Relaxed crystal structures

Ba8Ag2As2Se3S (P-4m2), relaxed in r2SCAN:
{"group": "P-4m2", "cell": {"a": 6.677, "c": 13.406}, "sites": [["S", "1a", 0, 0, 0], ["Se", "1b", 0.5, 0.5, 0], ["Se", "1c", 0.5, 0.5, 0.5], ["Se", "1d", 0, 0, 0.5], ["Ag", "2g", 0, 0.5, 0.7465], ["As", "2g", 0, 0.5, 0.2471], ["Ba", "2e", 0, 0, 0.243], ["Ba", "2f", 0.5, 0.5, 0.25], ["Ba", "2g", 0, 0.5, 0.0122], ["Ba", "2g", 0, 0.5, 0.483]]}

TlAgCd2Se2S2 (Fmm2), relaxed in r2SCAN:
{"group": "Fmm2", "cell": {"a": 8.52, "b": 8.544, "c": 11.946}, "sites": [["Ag", "4a", 0, 0, 0], ["Tl", "4a", 0, 0, 0.5219], ["Cd", "8b", 0.25, 0.25, 0.2763], ["Se", "8d", 0.2408, 0, 0.145], ["S", "8c", 0, 0.2552, 0.8939]]}

AgInSnSe2S2 (Imma), relaxed in r2SCAN:
{"group": "Imma", "cell": {"a": 7.78, "b": 7.867, "c": 11.104}, "sites": [["Sn", "4a", 0, 0, 0], ["In", "4d", 0.25, 0.25, 0.75], ["Ag", "4e", 0, 0.25, 0.3394], ["S", "8h", 0, 0.9753, 0.232], ["Se", "8i", 0.2422, 0.25, 0.0001]]}

AgScSnSe4 (Imma), relaxed in r2SCAN:
{"group": "Imma", "cell": {"a": 7.92, "b": 8.055, "c": 11.271}, "sites": [["Sn", "4a", 0, 0, 0], ["Sc", "4d", 0.25, 0.25, 0.75], ["Ag", "4e", 0, 0.25, 0.364], ["Se", "8h", 0, 0.9795, 0.2403], ["Se", "8i", 0.2353, 0.25, 0.9937]]}

AgInSn2Se2S4 (I41/amd), relaxed in r2SCAN:
{"group": "I4_1/amd", "origin": 2, "cell": {"a": 7.779, "c": 32.607}, "sites": [["In", "8c", 0, 0, 0], ["Sn", "16h", 0, 0.9828, 0.3322], ["Ag", "8e", 0, 0.25, 0.2159], ["S", "16h", 0, 0.9773, 0.254], ["S", "16h", 0, 0.0174, 0.0821], ["Se", "16h", 0, 0.0142, 0.4156]]}

AgInZrSe2S2 (Imma), relaxed in r2SCAN:
{"group": "Imma", "cell": {"a": 7.753, "b": 7.771, "c": 11.267}, "sites": [["Zr", "4a", 0, 0, 0], ["In", "4d", 0.25, 0.25, 0.75], ["Ag", "4e", 0, 0.25, 0.343], ["S", "8h", 0, 0.9747, 0.2305], ["Se", "8i", 0.2418, 0.25, 0.0015]]}

AgInSn2Se2S4 (I41/amd), relaxed in r2SCAN:
{"group": "I4_1/amd", "origin": 2, "cell": {"a": 7.68, "c": 32.308}, "sites": [["In", "8c", 0, 0, 0], ["Sn", "16h", 0, 0.9941, 0.333], ["Ag", "8e", 0, 0.25, 0.2083], ["S", "16h", 0, 0.9846, 0.2542], ["Se", "16h", 0, 0.0009, 0.0858], ["S", "16h", 0, 0.0235, 0.4141]]}
